Relaxed structures from a DFT study of an adlayer of atomic Ti on Si-terminated TiSi(210) (axes b < c < a)

They can include metastable forms and reference structures, such as a clean host or a free molecule. Learned potentials proposed many of the starting structures, and made any amorphous part.

A slab (Si32Ti40, net moment 2.1 μB), relaxed in rev-vdW-DF2 with the first 36 atoms held:
72
Lattice="10.9641 0 0 -4.5495 8.8918 0 0 0 25" pbc="T T F"
Si -0.157 1.901 6
Si 4.657 3.206 6
Si -2.432 6.347 6
Si 2.382 7.652 6
Ti 2.087 3.151 6.142
Ti 6.984 4.295 6.142
Ti -0.188 7.597 6.142
Ti 4.709 8.741 6.142
Ti 1.447 0.019 6.636
Ti 6.344 1.162 6.636
Ti -0.828 4.465 6.636
Ti 4.069 5.608 6.636
Si 3.774 1.107 6.778
Si 8.588 2.413 6.778
Si 1.499 5.553 6.778
Si 6.313 6.859 6.778
Si 8.401 0.67 8.426
Si 2.251 1.975 8.426
Si 6.126 5.116 8.426
Si -0.024 6.421 8.426
Ti -0.319 1.92 8.568
Ti 4.578 3.064 8.568
Ti -2.594 6.366 8.568
Ti 2.303 7.51 8.568
Ti 7.73 3.234 9.062
Ti 1.663 4.377 9.062
Ti 5.455 7.68 9.062
Ti -0.612 8.823 9.062
Si 6.182 1.181 9.204
Si -0.907 4.322 9.204
Si 3.907 5.627 9.204
Si -3.182 8.768 9.204
Si -0.155 0.744 10.852
Si 3.72 3.885 10.852
Si -2.43 5.19 10.852
Si 1.445 8.331 10.852
Ti 2.156 1.847 11.003
Ti 5.958 5.118 11.01
Ti -0.114 6.276 11.027
Ti 8.229 0.666 11.067
Ti -3.037 7.59 11.542
Ti 5.316 1.979 11.56
Si 7.652 3.097 11.624
Ti -0.744 3.163 11.566
Si 1.518 4.394 11.607
Ti 3.059 6.446 11.568
Si 5.342 7.571 11.6
Si -0.773 8.799 11.575
Ti 1.275 8.294 13.341
Ti -0.25 0.611 13.373
Si 1.248 2.714 13.363
Si 6.166 3.845 13.363
Ti 3.577 3.862 13.356
Ti -2.507 5.052 13.391
Si -1.025 7.134 13.376
Si 3.889 8.379 13.559
Ti 2.889 0.858 13.683
Ti 5.621 6.281 13.682
Ti 7.843 1.929 13.849
Ti 0.691 5.313 13.783
Si 5.255 1.74 14.401
Si -0.84 3.222 14.444
Si -3.181 7.643 14.384
Si 3.071 6.235 14.515
Ti 1.897 3.854 15.649
Ti 4.902 4.398 15.582
Ti -0.608 8.465 15.607
Ti 1.106 1.069 15.712
Ti 5.303 7.651 15.675
Ti 2.319 8.717 15.687
Ti 9.315 1.115 15.792
Ti 3.597 2.165 16.301

A slab (Si32Ti42, net moment 0.8 μB), relaxed in rev-vdW-DF2 with the first 36 atoms held:
74
Lattice="10.9641 0 0 -4.5495 8.8918 0 0 0 25" pbc="T T F"
Si -0.157 1.901 6
Si 4.657 3.206 6
Si -2.432 6.347 6
Si 2.382 7.652 6
Ti 2.087 3.151 6.142
Ti 6.984 4.295 6.142
Ti -0.188 7.597 6.142
Ti 4.709 8.741 6.142
Ti 1.447 0.019 6.636
Ti 6.344 1.162 6.636
Ti -0.828 4.465 6.636
Ti 4.069 5.608 6.636
Si 3.774 1.107 6.778
Si 8.588 2.413 6.778
Si 1.499 5.553 6.778
Si 6.313 6.859 6.778
Si 8.401 0.67 8.426
Si 2.251 1.975 8.426
Si 6.126 5.116 8.426
Si -0.024 6.421 8.426
Ti -0.319 1.92 8.568
Ti 4.578 3.064 8.568
Ti -2.594 6.366 8.568
Ti 2.303 7.51 8.568
Ti 7.73 3.234 9.062
Ti 1.663 4.377 9.062
Ti 5.455 7.68 9.062
Ti -0.612 8.823 9.062
Si 6.182 1.181 9.204
Si -0.907 4.322 9.204
Si 3.907 5.627 9.204
Si -3.182 8.768 9.204
Si -0.155 0.744 10.852
Si 3.72 3.885 10.852
Si -2.43 5.19 10.852
Si 1.445 8.331 10.852
Ti 8.241 0.653 11.008
Ti 2.163 1.834 10.995
Ti 5.967 5.098 11.008
Ti -0.111 6.28 10.995
Ti -0.74 3.153 11.489
Ti -3.015 7.599 11.489
Ti 5.338 1.998 11.567
Si 7.649 3.104 11.566
Si 1.507 4.42 11.647
Ti 3.064 6.444 11.567
Si 5.375 7.55 11.566
Si -0.768 8.866 11.647
Si 1.338 2.681 13.259
Si -0.936 7.127 13.259
Si 6.197 3.832 13.398
Ti 3.597 3.917 13.374
Si 3.922 8.278 13.398
Ti 1.322 8.363 13.374
Ti -0.203 0.625 13.454
Ti -2.478 5.071 13.454
Ti 7.845 1.794 13.642
Ti 5.57 6.24 13.642
Ti 2.923 0.779 13.947
Ti 0.648 5.225 13.947
Si -0.955 3.092 14.137
Si -3.23 7.538 14.137
Si 5.279 1.881 14.489
Si 3.004 6.327 14.489
Ti 7.114 0.151 15.634
Ti 4.84 4.597 15.634
Ti 1.102 2.827 15.707
Ti 7.442 3.279 15.746
Ti -1.173 7.273 15.707
Ti 5.168 7.726 15.745
Ti 9.643 1.534 16.138
Ti 7.368 5.98 16.138
Ti 1.097 0.135 16.151
Ti -1.178 4.581 16.151

A slab (Si32Ti42), relaxed in rev-vdW-DF2 with the first 36 atoms held:
74
Lattice="10.9641 0 0 -4.5495 8.8918 0 0 0 25" pbc="T T F"
Si -0.157 1.901 6
Si 4.657 3.206 6
Si -2.432 6.347 6
Si 2.382 7.652 6
Ti 2.087 3.151 6.142
Ti 6.984 4.295 6.142
Ti -0.188 7.597 6.142
Ti 4.709 8.741 6.142
Ti 1.447 0.019 6.636
Ti 6.344 1.162 6.636
Ti -0.828 4.465 6.636
Ti 4.069 5.608 6.636
Si 3.774 1.107 6.778
Si 8.588 2.413 6.778
Si 1.499 5.553 6.778
Si 6.313 6.859 6.778
Si 8.401 0.67 8.426
Si 2.251 1.975 8.426
Si 6.126 5.116 8.426
Si -0.024 6.421 8.426
Ti -0.319 1.92 8.568
Ti 4.578 3.064 8.568
Ti -2.594 6.366 8.568
Ti 2.303 7.51 8.568
Ti 7.73 3.234 9.062
Ti 1.663 4.377 9.062
Ti 5.455 7.68 9.062
Ti -0.612 8.823 9.062
Si 6.182 1.181 9.204
Si -0.907 4.322 9.204
Si 3.907 5.627 9.204
Si -3.182 8.768 9.204
Si -0.155 0.744 10.852
Si 3.72 3.885 10.852
Si -2.43 5.19 10.852
Si 1.445 8.331 10.852
Ti 8.24 0.67 10.988
Ti 2.163 1.832 10.999
Ti 5.968 5.113 11.005
Ti -0.113 6.286 11.003
Ti 5.338 2.011 11.534
Ti -0.756 3.154 11.496
Ti 3.06 6.428 11.502
Ti -2.999 7.605 11.481
Si 7.651 3.097 11.612
Si 1.502 4.397 11.615
Si 5.404 7.524 11.619
Si -0.753 8.867 11.643
Si 3.869 8.328 13.232
Si 1.296 2.693 13.255
Si 6.14 3.944 13.315
Si -0.922 7.143 13.276
Ti 3.572 3.865 13.354
Ti -2.5 5.112 13.434
Ti -0.27 0.644 13.468
Ti 1.332 8.314 13.504
Ti 7.785 1.81 13.829
Ti 2.891 0.83 13.895
Ti 0.648 5.225 13.895
Ti 5.625 6.374 13.898
Si -0.985 3.139 14.144
Si -3.143 7.605 14.078
Si 3.033 6.216 14.197
Si 5.19 1.936 14.277
Ti 7.187 3.646 15.622
Ti 1.042 2.752 15.714
Ti 4.183 8.114 15.688
Ti -1.046 7.553 15.758
Ti 6.308 0.491 16.016
Ti -1.054 4.753 16.1
Ti 1.506 6.724 16.109
Ti -3.939 8.877 16.058
Ti 9.509 1.752 16.205
Ti 7.572 6.116 16.165

A slab (Si32Ti42), relaxed in rev-vdW-DF2 with the first 36 atoms held:
74
Lattice="10.9641 0 0 -4.5495 8.8918 0 0 0 25" pbc="T T F"
Si -0.157 1.901 6
Si 4.657 3.206 6
Si -2.432 6.347 6
Si 2.382 7.652 6
Ti 2.087 3.151 6.142
Ti 6.984 4.295 6.142
Ti -0.188 7.597 6.142
Ti 4.709 8.741 6.142
Ti 1.447 0.019 6.636
Ti 6.344 1.162 6.636
Ti -0.828 4.465 6.636
Ti 4.069 5.608 6.636
Si 3.774 1.107 6.778
Si 8.588 2.413 6.778
Si 1.499 5.553 6.778
Si 6.313 6.859 6.778
Si 8.401 0.67 8.426
Si 2.251 1.975 8.426
Si 6.126 5.116 8.426
Si -0.024 6.421 8.426
Ti -0.319 1.92 8.568
Ti 4.578 3.064 8.568
Ti -2.594 6.366 8.568
Ti 2.303 7.51 8.568
Ti 7.73 3.234 9.062
Ti 1.663 4.377 9.062
Ti 5.455 7.68 9.062
Ti -0.612 8.823 9.062
Si 6.182 1.181 9.204
Si -0.907 4.322 9.204
Si 3.907 5.627 9.204
Si -3.182 8.768 9.204
Si -0.155 0.744 10.852
Si 3.72 3.885 10.852
Si -2.43 5.19 10.852
Si 1.445 8.331 10.852
Ti 8.241 0.653 11.008
Ti 2.164 1.834 10.995
Ti 5.966 5.099 11.008
Ti -0.111 6.28 10.995
Ti -0.74 3.153 11.49
Ti -3.015 7.599 11.489
Ti 5.338 1.998 11.567
Si 7.65 3.104 11.567
Si 1.507 4.421 11.647
Ti 3.063 6.444 11.566
Si 5.375 7.55 11.567
Si -0.768 8.866 11.646
Si 1.338 2.682 13.258
Si -0.937 7.128 13.257
Si 6.197 3.833 13.398
Ti 3.598 3.917 13.375
Si 3.922 8.279 13.397
Ti 1.323 8.362 13.375
Ti -0.202 0.624 13.455
Ti -2.477 5.071 13.455
Ti 7.845 1.795 13.644
Ti 5.571 6.241 13.643
Ti 2.923 0.78 13.947
Ti 0.647 5.226 13.948
Si -0.955 3.092 14.138
Si -3.23 7.538 14.138
Si 5.279 1.88 14.487
Si 3.004 6.326 14.487
Ti 7.116 0.151 15.635
Ti 4.841 4.6 15.636
Ti 1.103 2.822 15.706
Ti 7.443 3.282 15.745
Ti -1.171 7.267 15.704
Ti 5.167 7.728 15.744
Ti 9.643 1.534 16.141
Ti 7.368 5.98 16.14
Ti 1.096 0.136 16.153
Ti -1.178 4.58 16.155

A slab (Si32Ti42), relaxed in rev-vdW-DF2 with the first 36 atoms held:
74
Lattice="10.9641 0 0 -4.5495 8.8918 0 0 0 25" pbc="T T F"
Si -0.157 1.901 6
Si 4.657 3.206 6
Si -2.432 6.347 6
Si 2.382 7.652 6
Ti 2.087 3.151 6.142
Ti 6.984 4.295 6.142
Ti -0.188 7.597 6.142
Ti 4.709 8.741 6.142
Ti 1.447 0.019 6.636
Ti 6.344 1.162 6.636
Ti -0.828 4.465 6.636
Ti 4.069 5.608 6.636
Si 3.774 1.107 6.778
Si 8.588 2.413 6.778
Si 1.499 5.553 6.778
Si 6.313 6.859 6.778
Si 8.401 0.67 8.426
Si 2.251 1.975 8.426
Si 6.126 5.116 8.426
Si -0.024 6.421 8.426
Ti -0.319 1.92 8.568
Ti 4.578 3.064 8.568
Ti -2.594 6.366 8.568
Ti 2.303 7.51 8.568
Ti 7.73 3.234 9.062
Ti 1.663 4.377 9.062
Ti 5.455 7.68 9.062
Ti -0.612 8.823 9.062
Si 6.182 1.181 9.204
Si -0.907 4.322 9.204
Si 3.907 5.627 9.204
Si -3.182 8.768 9.204
Si -0.155 0.744 10.852
Si 3.72 3.885 10.852
Si -2.43 5.19 10.852
Si 1.445 8.331 10.852
Ti 8.241 0.653 11.008
Ti 2.164 1.834 10.995
Ti 5.967 5.098 11.008
Ti -0.11 6.279 10.995
Ti -0.741 3.153 11.489
Ti -3.015 7.599 11.489
Ti 5.338 1.998 11.567
Si 7.649 3.104 11.566
Si 1.507 4.42 11.647
Ti 3.063 6.444 11.566
Si 5.374 7.55 11.566
Si -0.769 8.867 11.648
Si 1.338 2.681 13.257
Si -0.937 7.127 13.258
Si 6.198 3.833 13.4
Ti 3.599 3.917 13.374
Si 3.923 8.279 13.4
Ti 1.324 8.363 13.375
Ti -0.2 0.622 13.455
Ti -2.475 5.068 13.453
Ti 7.845 1.795 13.641
Ti 5.569 6.24 13.64
Ti 0.646 5.224 13.949
Ti 2.922 0.778 13.95
Si -0.953 3.088 14.136
Si -3.23 7.535 14.138
Si 5.279 1.881 14.489
Si 3.004 6.327 14.489
Ti 7.117 0.15 15.635
Ti 4.84 4.595 15.635
Ti 1.103 2.813 15.706
Ti 7.44 3.274 15.749
Ti -1.172 7.26 15.706
Ti 5.167 7.72 15.748
Ti 9.637 1.524 16.134
Ti 7.363 5.97 16.135
Ti 1.095 0.128 16.154
Ti -1.18 4.573 16.155

A slab (Si32Ti44), relaxed in rev-vdW-DF2 with the first 36 atoms held:
76
Lattice="10.9641 0 0 -4.5495 8.8918 0 0 0 25" pbc="T T F"
Si -0.157 1.901 6
Si 4.657 3.206 6
Si -2.432 6.347 6
Si 2.382 7.652 6
Ti 2.087 3.151 6.142
Ti 6.984 4.295 6.142
Ti -0.188 7.597 6.142
Ti 4.709 8.741 6.142
Ti 1.447 0.019 6.636
Ti 6.344 1.162 6.636
Ti -0.828 4.465 6.636
Ti 4.069 5.608 6.636
Si 3.774 1.107 6.778
Si 8.588 2.413 6.778
Si 1.499 5.553 6.778
Si 6.313 6.859 6.778
Si 8.401 0.67 8.426
Si 2.251 1.975 8.426
Si 6.126 5.116 8.426
Si -0.024 6.421 8.426
Ti -0.319 1.92 8.568
Ti 4.578 3.064 8.568
Ti -2.594 6.366 8.568
Ti 2.303 7.51 8.568
Ti 7.73 3.234 9.062
Ti 1.663 4.377 9.062
Ti 5.455 7.68 9.062
Ti -0.612 8.823 9.062
Si 6.182 1.181 9.204
Si -0.907 4.322 9.204
Si 3.907 5.627 9.204
Si -3.182 8.768 9.204
Si -0.155 0.744 10.852
Si 3.72 3.885 10.852
Si -2.43 5.19 10.852
Si 1.445 8.331 10.852
Ti 8.237 0.66 11.021
Ti 2.151 1.846 11.023
Ti 5.962 5.106 11.021
Ti -0.124 6.292 11.023
Ti 5.321 1.99 11.573
Si 7.637 3.107 11.593
Ti -0.753 3.151 11.572
Si 1.508 4.372 11.594
Ti 3.046 6.436 11.573
Ti -3.028 7.597 11.572
Si 5.362 7.553 11.593
Si -0.767 8.818 11.594
Ti -0.276 0.641 13.374
Si 1.25 2.721 13.409
Ti 3.566 3.846 13.374
Si 6.145 3.867 13.409
Ti -2.55 5.087 13.374
Si -1.025 7.167 13.409
Ti 1.291 8.292 13.374
Si 3.871 8.313 13.409
Ti 2.912 0.869 13.734
Ti 7.888 1.85 13.735
Ti 0.637 5.315 13.734
Ti 5.614 6.296 13.735
Si 5.288 1.8 14.39
Si -0.927 3.234 14.39
Si 3.014 6.246 14.39
Si -3.202 7.68 14.39
Ti 7.434 3.506 15.723
Ti 1.699 3.969 15.728
Ti 5.16 7.952 15.722
Ti -0.576 8.415 15.728
Ti 6.947 0.25 15.788
Ti 1.063 1.038 15.79
Ti 4.672 4.696 15.789
Ti -1.212 5.483 15.791
Ti 9.375 1.647 16.317
Ti 3.611 2.189 16.316
Ti 7.101 6.093 16.317
Ti 1.336 6.635 16.316

A slab (Si32Ti44), relaxed in rev-vdW-DF2 with the first 36 atoms held:
76
Lattice="10.9641 0 0 -4.5495 8.8918 0 0 0 25" pbc="T T F"
Si -0.157 1.901 6
Si 4.657 3.206 6
Si -2.432 6.347 6
Si 2.382 7.652 6
Ti 2.087 3.151 6.142
Ti 6.984 4.295 6.142
Ti -0.188 7.597 6.142
Ti 4.709 8.741 6.142
Ti 1.447 0.019 6.636
Ti 6.344 1.162 6.636
Ti -0.828 4.465 6.636
Ti 4.069 5.608 6.636
Si 3.774 1.107 6.778
Si 8.588 2.413 6.778
Si 1.499 5.553 6.778
Si 6.313 6.859 6.778
Si 8.401 0.67 8.426
Si 2.251 1.975 8.426
Si 6.126 5.116 8.426
Si -0.024 6.421 8.426
Ti -0.319 1.92 8.568
Ti 4.578 3.064 8.568
Ti -2.594 6.366 8.568
Ti 2.303 7.51 8.568
Ti 7.73 3.234 9.062
Ti 1.663 4.377 9.062
Ti 5.455 7.68 9.062
Ti -0.612 8.823 9.062
Si 6.182 1.181 9.204
Si -0.907 4.322 9.204
Si 3.907 5.627 9.204
Si -3.182 8.768 9.204
Si -0.155 0.744 10.852
Si 3.72 3.885 10.852
Si -2.43 5.19 10.852
Si 1.445 8.331 10.852
Ti 8.237 0.677 10.993
Ti 2.165 1.836 10.991
Ti 5.962 5.123 10.994
Ti -0.11 6.282 10.991
Ti 5.336 1.999 11.486
Ti -0.738 3.159 11.485
Ti 3.061 6.444 11.486
Ti -3.012 7.605 11.485
Si 7.664 3.092 11.625
Si 1.512 4.406 11.626
Si 5.389 7.538 11.625
Si -0.763 8.852 11.626
Si 1.325 2.669 13.252
Si 6.15 3.957 13.259
Si -0.95 7.115 13.252
Si 3.875 8.403 13.259
Ti -0.245 0.642 13.459
Ti 3.585 3.865 13.461
Ti -2.52 5.089 13.458
Ti 1.31 8.311 13.461
Ti 2.919 0.783 13.912
Ti 7.828 1.908 13.909
Ti 0.644 5.229 13.91
Ti 5.553 6.354 13.909
Si 5.225 1.887 14.091
Si -0.892 3.132 14.09
Si 2.95 6.333 14.092
Si -3.167 7.578 14.091
Ti 1.216 3.035 15.722
Ti 6.376 3.644 15.732
Ti -1.06 7.479 15.722
Ti 4.102 8.091 15.733
Ti 0.768 0.114 16.04
Ti 6.027 0.553 16.038
Ti -1.508 4.557 16.04
Ti 3.755 5.001 16.038
Ti 9.572 1.738 16.154
Ti 3.808 2.296 16.162
Ti 7.294 6.181 16.155
Ti 1.531 6.74 16.161

A slab (Si32Ti44, net moment 0.6 μB), relaxed in rev-vdW-DF2 with the first 36 atoms held:
76
Lattice="10.9641 0 0 -4.5495 8.8918 0 0 0 25" pbc="T T F"
Si -0.157 1.901 6
Si 4.657 3.206 6
Si -2.432 6.347 6
Si 2.382 7.652 6
Ti 2.087 3.151 6.142
Ti 6.984 4.295 6.142
Ti -0.188 7.597 6.142
Ti 4.709 8.741 6.142
Ti 1.447 0.019 6.636
Ti 6.344 1.162 6.636
Ti -0.828 4.465 6.636
Ti 4.069 5.608 6.636
Si 3.774 1.107 6.778
Si 8.588 2.413 6.778
Si 1.499 5.553 6.778
Si 6.313 6.859 6.778
Si 8.401 0.67 8.426
Si 2.251 1.975 8.426
Si 6.126 5.116 8.426
Si -0.024 6.421 8.426
Ti -0.319 1.92 8.568
Ti 4.578 3.064 8.568
Ti -2.594 6.366 8.568
Ti 2.303 7.51 8.568
Ti 7.73 3.234 9.062
Ti 1.663 4.377 9.062
Ti 5.455 7.68 9.062
Ti -0.612 8.823 9.062
Si 6.182 1.181 9.204
Si -0.907 4.322 9.204
Si 3.907 5.627 9.204
Si -3.182 8.768 9.204
Si -0.155 0.744 10.852
Si 3.72 3.885 10.852
Si -2.43 5.19 10.852
Si 1.445 8.331 10.852
Ti 8.238 0.659 11.012
Ti 2.148 1.848 11.023
Ti 5.963 5.114 11.007
Ti -0.115 6.287 11.001
Ti 5.339 1.999 11.49
Ti -3.048 7.604 11.534
Si 7.67 3.1 11.594
Ti -0.726 3.158 11.554
Si 1.52 4.381 11.614
Ti 3.046 6.431 11.569
Si 5.357 7.544 11.613
Si -0.78 8.845 11.599
Ti -0.297 0.657 13.334
Si 6.201 3.9 13.294
Si -1.07 7.16 13.268
Si 1.347 2.698 13.393
Ti 1.257 8.262 13.379
Si 3.838 8.34 13.377
Ti 3.649 3.857 13.453
Ti -2.502 5.079 13.493
Ti 2.952 0.808 13.849
Ti 7.92 1.889 13.78
Ti 0.579 5.328 13.77
Ti 5.578 6.279 13.823
Si 5.301 1.785 14.126
Si -0.792 3.127 14.297
Si 2.965 6.258 14.335
Si -3.301 7.747 14.341
Ti 0.871 1.15 15.726
Ti 1.747 3.966 15.735
Ti -0.903 7.773 15.695
Ti 5.077 8.189 15.68
Ti 6.709 0.394 15.794
Ti 6.525 3.407 15.782
Ti -1.066 4.987 16.029
Ti 3.921 2.374 16.165
Ti 4.393 5.131 16.183
Ti 7.188 6.092 16.195
Ti 9.08 1.937 16.31
Ti 1.339 6.497 16.333

A slab (Si32Ti48), relaxed in rev-vdW-DF2 with the first 36 atoms held:
80
Lattice="10.9641 0 0 -4.5495 8.8918 0 0 0 25" pbc="T T F"
Si -0.157 1.901 6
Si 4.657 3.206 6
Si -2.432 6.347 6
Si 2.382 7.652 6
Ti 2.087 3.151 6.142
Ti 6.984 4.295 6.142
Ti -0.188 7.597 6.142
Ti 4.709 8.741 6.142
Ti 1.447 0.019 6.636
Ti 6.344 1.162 6.636
Ti -0.828 4.465 6.636
Ti 4.069 5.608 6.636
Si 3.774 1.107 6.778
Si 8.588 2.413 6.778
Si 1.499 5.553 6.778
Si 6.313 6.859 6.778
Si 8.401 0.67 8.426
Si 2.251 1.975 8.426
Si 6.126 5.116 8.426
Si -0.024 6.421 8.426
Ti -0.319 1.92 8.568
Ti 4.578 3.064 8.568
Ti -2.594 6.366 8.568
Ti 2.303 7.51 8.568
Ti 7.73 3.234 9.062
Ti 1.663 4.377 9.062
Ti 5.455 7.68 9.062
Ti -0.612 8.823 9.062
Si 6.182 1.181 9.204
Si -0.907 4.322 9.204
Si 3.907 5.627 9.204
Si -3.182 8.768 9.204
Si -0.155 0.744 10.852
Si 3.72 3.885 10.852
Si -2.43 5.19 10.852
Si 1.445 8.331 10.852
Ti 8.236 0.695 10.989
Ti 2.162 1.835 11.004
Ti 5.961 5.141 10.989
Ti -0.113 6.28 11.004
Ti 5.319 1.984 11.507
Ti 3.045 6.43 11.507
Si 7.653 3.097 11.637
Ti -0.761 3.152 11.596
Si 1.505 4.365 11.583
Si 5.378 7.543 11.637
Ti -3.035 7.598 11.596
Si -0.769 8.81 11.583
Si 6.113 3.934 13.229
Si 3.838 8.38 13.229
Ti -0.302 0.608 13.447
Si 1.24 2.716 13.352
Ti 3.582 3.846 13.368
Ti -2.576 5.054 13.447
Si -1.035 7.162 13.352
Ti 1.307 8.292 13.368
Ti 2.886 0.846 13.716
Ti 0.611 5.292 13.716
Ti 7.818 1.927 13.904
Ti 5.543 6.373 13.904
Si 5.197 1.781 14.194
Si 2.922 6.227 14.194
Si -0.896 3.233 14.473
Si -3.171 7.679 14.473
Ti 2.165 4.039 15.616
Ti -0.11 8.485 15.616
Ti 1.154 1.391 15.713
Ti 5.783 3.81 15.678
Ti -1.121 5.837 15.713
Ti 3.508 8.256 15.678
Ti 9.522 1.413 16.194
Ti 7.247 5.859 16.195
Ti 3.787 2.085 16.373
Ti 1.512 6.53 16.373
Ti 6.45 1.317 16.455
Ti 8.371 3.485 16.492
Ti 4.176 5.763 16.455
Ti 6.097 7.931 16.492
Ti 0.051 3.622 16.995
Ti -2.224 8.068 16.995

A slab (Si32Ti48), relaxed in rev-vdW-DF2 with the first 36 atoms held:
80
Lattice="10.9641 0 0 -4.5495 8.8918 0 0 0 25" pbc="T T F"
Si -0.157 1.901 6
Si 4.657 3.206 6
Si -2.432 6.347 6
Si 2.382 7.652 6
Ti 2.087 3.151 6.142
Ti 6.984 4.295 6.142
Ti -0.188 7.597 6.142
Ti 4.709 8.741 6.142
Ti 1.447 0.019 6.636
Ti 6.344 1.162 6.636
Ti -0.828 4.465 6.636
Ti 4.069 5.608 6.636
Si 3.774 1.107 6.778
Si 8.588 2.413 6.778
Si 1.499 5.553 6.778
Si 6.313 6.859 6.778
Si 8.401 0.67 8.426
Si 2.251 1.975 8.426
Si 6.126 5.116 8.426
Si -0.024 6.421 8.426
Ti -0.319 1.92 8.568
Ti 4.578 3.064 8.568
Ti -2.594 6.366 8.568
Ti 2.303 7.51 8.568
Ti 7.73 3.234 9.062
Ti 1.663 4.377 9.062
Ti 5.455 7.68 9.062
Ti -0.612 8.823 9.062
Si 6.182 1.181 9.204
Si -0.907 4.322 9.204
Si 3.907 5.627 9.204
Si -3.182 8.768 9.204
Si -0.155 0.744 10.852
Si 3.72 3.885 10.852
Si -2.43 5.19 10.852
Si 1.445 8.331 10.852
Ti 8.238 0.663 11.02
Ti 2.152 1.847 11.021
Ti 5.963 5.109 11.02
Ti -0.123 6.292 11.021
Ti 5.321 1.988 11.581
Si 7.644 3.098 11.607
Ti -0.755 3.151 11.58
Si 1.504 4.385 11.607
Ti 3.047 6.434 11.581
Si 5.37 7.544 11.607
Ti -3.03 7.597 11.58
Si -0.771 8.831 11.607
Ti -0.277 0.636 13.345
Ti 3.562 3.848 13.347
Ti -2.552 5.082 13.345
Ti 1.287 8.294 13.347
Si 1.232 2.743 13.394
Si 6.151 3.841 13.392
Si -1.042 7.189 13.394
Si 3.877 8.287 13.392
Ti 2.901 0.874 13.763
Ti 7.889 1.841 13.765
Ti 0.626 5.32 13.763
Ti 5.614 6.287 13.765
Si 5.272 1.788 14.467
Si -0.946 3.228 14.469
Si 2.997 6.234 14.467
Si -3.221 7.674 14.469
Ti 0.921 1.429 15.725
Ti 7.76 3.659 15.73
Ti 2.022 4.152 15.733
Ti 4.908 4.354 15.726
Ti -1.354 5.875 15.725
Ti 5.485 8.105 15.73
Ti -0.253 8.598 15.733
Ti 2.634 8.8 15.726
Ti 9.294 1.528 16.434
Ti 3.47 2.194 16.433
Ti 7.019 5.974 16.434
Ti 1.195 6.64 16.432
Ti 5.968 1.948 16.985
Ti -0.411 3.7 16.988
Ti 3.694 6.394 16.985
Ti -2.686 8.145 16.988
